Relaxed point defects in SiGe2 (I4/mmm)

Each is one defect in a periodic cell, named by the atoms that it adds and removes. Nearby atoms may have rearranged, and its site needn't be the most stable one. Unless it was free, the lattice is the bulk crystal's, which may come from another functional.

P in place of one Ge atom (Ge31PSi16), relaxed in r2SCAN:
48
Lattice="-6.8391 -6.8391 0 6.8391 -6.8391 0 0 0 11.8528" pbc="T T T"
Si 1.187 -8.025 0.002
Si -5.669 -5.669 0.005
Si -1.186 -5.653 0.002
Si 1.19 -5.649 0.015
Si -1.191 -1.191 -0.001
Ge -2.145 -11.479 1.933
Ge -4.64 -8.984 1.933
Ge -2.162 -9.002 1.931
Ge 2.172 -9.02 1.948
Ge -2.181 -4.667 1.948
Ge -2.186 -2.186 1.933
Ge -4.675 -4.675 1.967
Ge 2.199 -4.64 1.953
Ge -1.223 -12.449 3.999
Ge -5.61 -8.063 3.999
Ge -1.234 -8.073 3.988
Ge 1.242 -8.068 3.99
P -5.613 -5.613 4
Ge -1.229 -5.597 3.99
Ge 1.252 -5.587 3.994
Ge -1.253 -1.253 3.998
Si -2.204 -11.422 5.939
Si -2.217 -9.056 5.931
Si 2.217 -9.099 5.907
Si -4.583 -9.043 5.939
Si -4.641 -4.641 5.877
Si -2.259 -4.622 5.907
Si 2.256 -4.583 5.911
Si -2.253 -2.253 5.932
Ge 1.244 -5.595 7.841
Ge -1.235 -8.074 7.871
Ge 1.241 -8.088 7.853
Ge -5.611 -5.611 7.853
Ge -1.249 -5.598 7.853
Ge 5.592 -5.606 7.871
Ge -1.249 -1.249 7.857
Ge 1.233 -1.247 7.871
Ge -2.18 -9.019 9.916
Ge 2.181 -9.012 9.916
Ge -4.654 -4.654 9.92
Ge -2.173 -4.658 9.916
Ge 2.17 -4.67 9.914
Ge 4.651 -4.66 9.92
Ge -2.182 -2.182 9.915
Ge 2.179 -2.188 9.92
Si -1.179 -8.018 11.843
Si 5.647 -5.661 11.848
Si 1.178 -1.193 11.848

P in place of one Si atom (Ge32PSi15), relaxed in r2SCAN:
48
Lattice="-6.8391 -6.8391 0 6.8391 -6.8391 0 0 0 11.8528" pbc="T T T"
Si -1.176 -8.015 0
Si 1.188 -8.009 0
P -5.684 -5.684 0
Si -1.17 -5.651 0
Si 5.662 -5.681 0
Si 1.2 -5.639 0
Si -1.203 -1.203 0
Si 1.158 -1.177 0
Ge -2.144 -11.483 1.936
Ge -4.644 -8.983 1.936
Ge -2.163 -9.002 1.936
Ge 2.168 -9.015 1.925
Ge -4.669 -4.669 1.942
Ge -2.176 -4.671 1.925
Ge 2.2 -4.639 1.922
Ge -2.191 -2.191 1.945
Ge -1.239 -8.078 3.998
Ge 1.238 -8.081 3.99
Ge -5.617 -5.617 4.004
Ge -1.241 -5.601 3.99
Ge 1.246 -5.593 3.976
Ge 5.587 -5.607 3.997
Ge 1.232 -1.252 3.997
Ge -1.247 -1.247 3.992
Si -2.238 -9.077 5.926
Si 2.237 -9.07 5.926
Si -4.599 -4.599 5.926
Si -2.231 -4.602 5.926
Si 2.227 -4.612 5.926
Si 4.595 -4.606 5.926
Si -2.237 -2.237 5.926
Si 2.233 -2.244 5.926
Ge -5.617 -5.617 7.849
Ge -1.239 -8.078 7.854
Ge 1.238 -8.081 7.862
Ge -1.241 -5.601 7.862
Ge 1.246 -5.593 7.877
Ge 5.587 -5.607 7.856
Ge 1.232 -1.252 7.856
Ge -1.247 -1.247 7.861
Ge -2.144 -11.483 9.917
Ge -4.644 -8.983 9.917
Ge -2.163 -9.002 9.916
Ge 2.168 -9.015 9.927
Ge -4.669 -4.669 9.911
Ge -2.176 -4.671 9.927
Ge 2.2 -4.639 9.931
Ge -2.191 -2.191 9.908
